Relaxed structures from a DFT study of interstitial H next to interstitial H in Al2O3 (R-3c)

They can include metastable forms, forms that only their symmetry keeps from distorting, and reference structures, such as a clean host or a free molecule. Many lattices were held, and may come from another functional. Learned potentials proposed many of the starting structures, and made any amorphous part.

A supercell with the defect (32 Al, 2 H and 48 O atoms, charge +2), relaxed in HSE06:
82
Lattice="4.7596 8.2438 0 9.5191 0 0 4.7596 -2.7479 -8.6642" pbc="T T T"
Al 9.484 -0.058 -8.441
Al 14.346 -0.007 -8.409
Al 16.664 4.121 -8.425
Al 11.864 4.18 -8.404
O 12.606 0.033 -7.694
O 10.396 1.43 -7.707
O 12.72 2.65 -7.682
O 5.687 -1.376 -7.583
O 10.457 -1.381 -7.578
O 7.869 -0.115 -7.591
O 15.007 1.501 -7.58
O 8.096 2.739 -7.586
O 15 3.992 -7.58
O 12.629 5.619 -7.588
O 17.383 5.636 -7.584
O 10.226 4.007 -7.549
Al 7.158 1.368 -6.765
Al 9.511 5.514 -6.75
Al 14.269 5.483 -6.734
Al 11.898 1.374 -6.523
Al 7.15 -1.385 -6.26
Al 11.863 -1.413 -6.232
Al 14.331 2.734 -6.225
Al 9.489 2.808 -6.214
O 13.512 4.205 -5.489
O 4.021 -1.465 -5.449
O 8.796 -1.5 -5.418
O 6.405 0.094 -5.437
O 11.189 0.092 -5.393
O 8.632 1.356 -5.45
O 13.364 1.389 -5.388
O 6.452 2.604 -5.432
O 11.142 2.626 -5.391
O 8.752 4.248 -5.376
O 10.976 5.484 -5.43
O 15.731 5.486 -5.413
Al 4.754 -0.006 -4.563
Al 9.527 -0.019 -4.57
Al 11.914 4.112 -4.575
Al 7.069 4.111 -4.526
Al 7.125 1.281 -4.168
Al 9.591 5.511 -4.155
Al 14.271 5.492 -4.088
Al 11.906 1.37 -3.981
O 5.63 4.102 -3.378
O 8.069 -0.013 -3.264
O 5.506 1.265 -3.252
O 7.87 2.764 -3.262
O 7.948 5.422 -3.254
O 12.618 5.378 -3.26
O 10.254 6.987 -3.267
O 3.304 -0.014 -3.229
O 10.245 1.259 -3.232
O 12.624 2.869 -3.235
O 10.423 4.123 -3.244
O 15.015 6.976 -3.238
Al 4.81 2.814 -2.451
H 7.268 2.814 -2.481
H 8.198 4.891 -2.464
Al 9.559 2.744 -2.383
Al 7.112 6.871 -2.365
Al 11.898 6.867 -2.423
Al 4.757 0.008 -1.93
Al 9.512 0.008 -1.931
Al 11.926 4.126 -1.932
O 1.643 -0.102 -1.075
O 6.404 -0.134 -1.086
O 4.046 1.496 -1.089
O 8.794 1.511 -1.08
O 6.286 2.72 -1.098
O 10.978 2.765 -1.077
O 4.063 4.008 -1.085
O 8.783 4.075 -1.097
O 11.2 5.606 -1.083
O 8.592 6.869 -1.075
O 13.347 6.896 -1.081
O 6.389 5.639 -1.031
Al 2.392 1.377 -0.255
Al 7.124 4.141 -0.35
Al 4.708 5.533 -0.259
Al 7.144 1.301 -0.245
Al 9.584 5.546 -0.242

A supercell with the defect (32 Al, 2 H and 48 O atoms, charge +2), relaxed in PBEsol:
82
Lattice="4.7596 8.2438 0 9.5191 0 0 4.7596 -2.7479 -8.6642" pbc="T T T"
Al 9.479 -0.055 -8.44
Al 14.347 -0.013 -8.409
Al 16.664 4.121 -8.421
Al 11.867 4.182 -8.407
O 12.605 0.032 -7.696
O 10.394 1.432 -7.707
O 12.724 2.651 -7.683
O 5.69 -1.381 -7.584
O 10.459 -1.376 -7.582
O 7.864 -0.115 -7.591
O 15.002 1.502 -7.584
O 8.096 2.738 -7.586
O 10.228 4.003 -7.552
O 15.001 3.993 -7.577
O 12.632 5.623 -7.591
O 17.384 5.637 -7.582
Al 7.154 1.37 -6.765
Al 9.512 5.509 -6.748
Al 14.272 5.487 -6.735
Al 11.899 1.375 -6.525
Al 7.149 -1.384 -6.261
Al 11.867 -1.411 -6.231
Al 14.33 2.738 -6.223
Al 9.49 2.803 -6.216
O 8.631 1.354 -5.451
O 13.51 4.21 -5.489
O 4.024 -1.465 -5.449
O 8.797 -1.499 -5.42
O 6.403 0.097 -5.441
O 11.191 0.093 -5.391
O 13.365 1.392 -5.385
O 6.454 2.606 -5.431
O 11.142 2.625 -5.388
O 8.754 4.249 -5.377
O 10.977 5.484 -5.432
O 15.732 5.486 -5.412
Al 4.756 -0.004 -4.564
Al 9.527 -0.019 -4.571
Al 11.911 4.114 -4.575
Al 7.076 4.113 -4.515
Al 7.127 1.286 -4.166
Al 9.587 5.513 -4.152
Al 14.27 5.49 -4.089
Al 11.905 1.369 -3.982
O 5.633 4.104 -3.37
O 8.069 -0.011 -3.263
O 5.505 1.263 -3.252
O 7.863 2.767 -3.256
O 12.617 5.378 -3.26
O 10.254 6.988 -3.266
O 3.304 -0.018 -3.231
O 10.241 1.259 -3.234
O 12.623 2.87 -3.235
O 10.425 4.124 -3.246
O 7.949 5.413 -3.249
O 15.012 6.977 -3.241
Al 4.807 2.811 -2.453
H 7.242 2.81 -2.454
Al 9.552 2.746 -2.39
H 8.217 4.874 -2.436
Al 7.113 6.863 -2.372
Al 11.899 6.868 -2.423
Al 4.756 0.006 -1.931
Al 9.513 0.01 -1.931
Al 11.925 4.126 -1.931
O 1.644 -0.102 -1.078
O 6.403 -0.136 -1.086
O 4.048 1.499 -1.094
O 8.795 1.514 -1.078
O 6.294 2.719 -1.119
O 10.975 2.766 -1.078
O 4.064 4.006 -1.083
O 8.78 4.083 -1.119
O 11.202 5.607 -1.082
O 8.591 6.869 -1.073
O 13.345 6.9 -1.081
O 6.387 5.64 -1.043
Al 7.123 4.143 -0.356
Al 2.392 1.377 -0.259
Al 4.708 5.535 -0.262
Al 7.144 1.301 -0.247
Al 9.585 5.546 -0.243

A supercell with the defect (32 Al, 2 H and 48 O atoms, charge +2), relaxed in RPBE:
82
Lattice="4.7596 8.2438 0 9.5191 0 0 4.7596 -2.7479 -8.6642" pbc="T T T"
Al 9.479 -0.055 -8.44
Al 14.346 -0.013 -8.408
Al 16.664 4.121 -8.421
Al 11.868 4.182 -8.407
O 12.609 0.028 -7.686
O 10.39 1.43 -7.699
O 12.723 2.656 -7.676
O 5.686 -1.382 -7.584
O 10.455 -1.377 -7.582
O 7.867 -0.111 -7.591
O 15.005 1.498 -7.583
O 8.091 2.739 -7.587
O 10.23 4.006 -7.553
O 15.003 3.997 -7.578
O 12.635 5.619 -7.59
O 17.385 5.632 -7.583
Al 7.154 1.369 -6.765
Al 9.512 5.508 -6.749
Al 14.272 5.487 -6.734
Al 11.898 1.375 -6.521
Al 7.15 -1.385 -6.261
Al 11.868 -1.409 -6.234
Al 14.328 2.737 -6.225
Al 9.491 2.802 -6.218
O 8.634 1.354 -5.451
O 13.51 4.206 -5.487
O 4.022 -1.462 -5.449
O 8.795 -1.496 -5.419
O 6.401 0.093 -5.441
O 11.189 0.09 -5.39
O 13.369 1.391 -5.385
O 6.451 2.61 -5.431
O 11.14 2.629 -5.388
O 8.751 4.244 -5.378
O 10.981 5.483 -5.432
O 15.736 5.487 -5.413
Al 4.755 -0.005 -4.564
Al 9.526 -0.019 -4.571
Al 11.913 4.113 -4.574
Al 7.074 4.113 -4.52
Al 7.125 1.285 -4.168
Al 9.589 5.512 -4.154
Al 14.271 5.49 -4.087
Al 11.905 1.37 -3.981
O 5.636 4.108 -3.364
O 8.065 -0.011 -3.263
O 5.507 1.267 -3.252
O 7.869 2.767 -3.259
O 7.947 5.418 -3.252
O 12.62 5.381 -3.259
O 10.255 6.983 -3.266
O 3.3 -0.019 -3.231
O 10.242 1.263 -3.234
O 12.627 2.867 -3.234
O 10.421 4.124 -3.245
O 15.014 6.974 -3.241
Al 4.811 2.812 -2.451
H 7.257 2.813 -2.47
H 8.205 4.883 -2.451
Al 9.555 2.747 -2.387
Al 7.111 6.866 -2.371
Al 11.898 6.868 -2.423
Al 4.755 0.006 -1.931
Al 9.512 0.01 -1.931
Al 11.927 4.126 -1.931
O 1.641 -0.099 -1.078
O 6.399 -0.133 -1.086
O 4.045 1.495 -1.093
O 8.792 1.51 -1.078
O 6.293 2.718 -1.115
O 10.98 2.765 -1.077
O 4.062 4.01 -1.083
O 8.781 4.081 -1.114
O 11.2 5.602 -1.083
O 8.594 6.869 -1.074
O 13.349 6.9 -1.082
O 6.384 5.634 -1.049
Al 7.123 4.141 -0.356
Al 2.392 1.377 -0.258
Al 4.708 5.535 -0.262
Al 7.143 1.3 -0.248
Al 9.585 5.545 -0.243

A supercell with the defect (32 Al, 2 H and 48 O atoms, charge +2), relaxed in r2SCAN:
82
Lattice="4.7596 8.2438 0 9.5191 0 0 4.7596 -2.7479 -8.6642" pbc="T T T"
Al 9.482 -0.058 -8.441
Al 14.346 -0.009 -8.411
Al 16.664 4.121 -8.425
Al 11.865 4.181 -8.407
O 12.606 0.032 -7.692
O 10.396 1.431 -7.706
O 12.721 2.651 -7.682
O 5.687 -1.378 -7.583
O 10.456 -1.38 -7.578
O 7.869 -0.114 -7.59
O 15.008 1.499 -7.581
O 8.095 2.739 -7.586
O 15.001 3.993 -7.58
O 12.63 5.619 -7.588
O 17.384 5.635 -7.584
O 10.227 4.008 -7.55
Al 7.157 1.369 -6.763
Al 9.511 5.513 -6.748
Al 14.269 5.484 -6.733
Al 11.898 1.374 -6.522
Al 7.15 -1.384 -6.262
Al 11.864 -1.412 -6.234
Al 14.33 2.735 -6.227
Al 9.49 2.806 -6.216
O 13.512 4.205 -5.488
O 4.021 -1.464 -5.448
O 8.796 -1.499 -5.418
O 6.405 0.094 -5.437
O 11.189 0.092 -5.393
O 8.632 1.356 -5.449
O 13.365 1.389 -5.388
O 6.451 2.606 -5.431
O 11.143 2.627 -5.391
O 8.753 4.247 -5.376
O 10.977 5.485 -5.43
O 15.732 5.486 -5.413
Al 4.754 -0.005 -4.562
Al 9.527 -0.019 -4.569
Al 11.914 4.113 -4.573
Al 7.071 4.112 -4.524
Al 7.125 1.282 -4.169
Al 9.59 5.512 -4.156
Al 14.272 5.492 -4.089
Al 11.905 1.371 -3.984
O 5.631 4.102 -3.375
O 8.068 -0.012 -3.264
O 5.507 1.265 -3.251
O 7.873 2.765 -3.265
O 7.946 5.423 -3.258
O 12.619 5.379 -3.26
O 10.254 6.985 -3.266
O 3.303 -0.015 -3.229
O 10.245 1.26 -3.232
O 12.625 2.868 -3.234
O 10.423 4.124 -3.244
O 15.014 6.976 -3.239
H 7.269 2.814 -2.483
H 8.195 4.891 -2.465
Al 9.559 2.745 -2.383
Al 4.811 2.813 -2.448
Al 7.111 6.87 -2.365
Al 11.898 6.867 -2.422
Al 4.757 0.007 -1.932
Al 9.512 0.009 -1.932
Al 11.926 4.126 -1.933
O 1.642 -0.101 -1.075
O 6.403 -0.133 -1.086
O 4.045 1.495 -1.089
O 8.793 1.51 -1.08
O 6.285 2.72 -1.097
O 10.978 2.764 -1.077
O 4.061 4.009 -1.084
O 8.783 4.073 -1.098
O 11.2 5.605 -1.083
O 8.593 6.868 -1.075
O 13.348 6.896 -1.081
O 6.389 5.638 -1.033
Al 2.392 1.377 -0.254
Al 7.124 4.141 -0.349
Al 4.708 5.533 -0.258
Al 7.143 1.301 -0.245
Al 9.585 5.545 -0.242
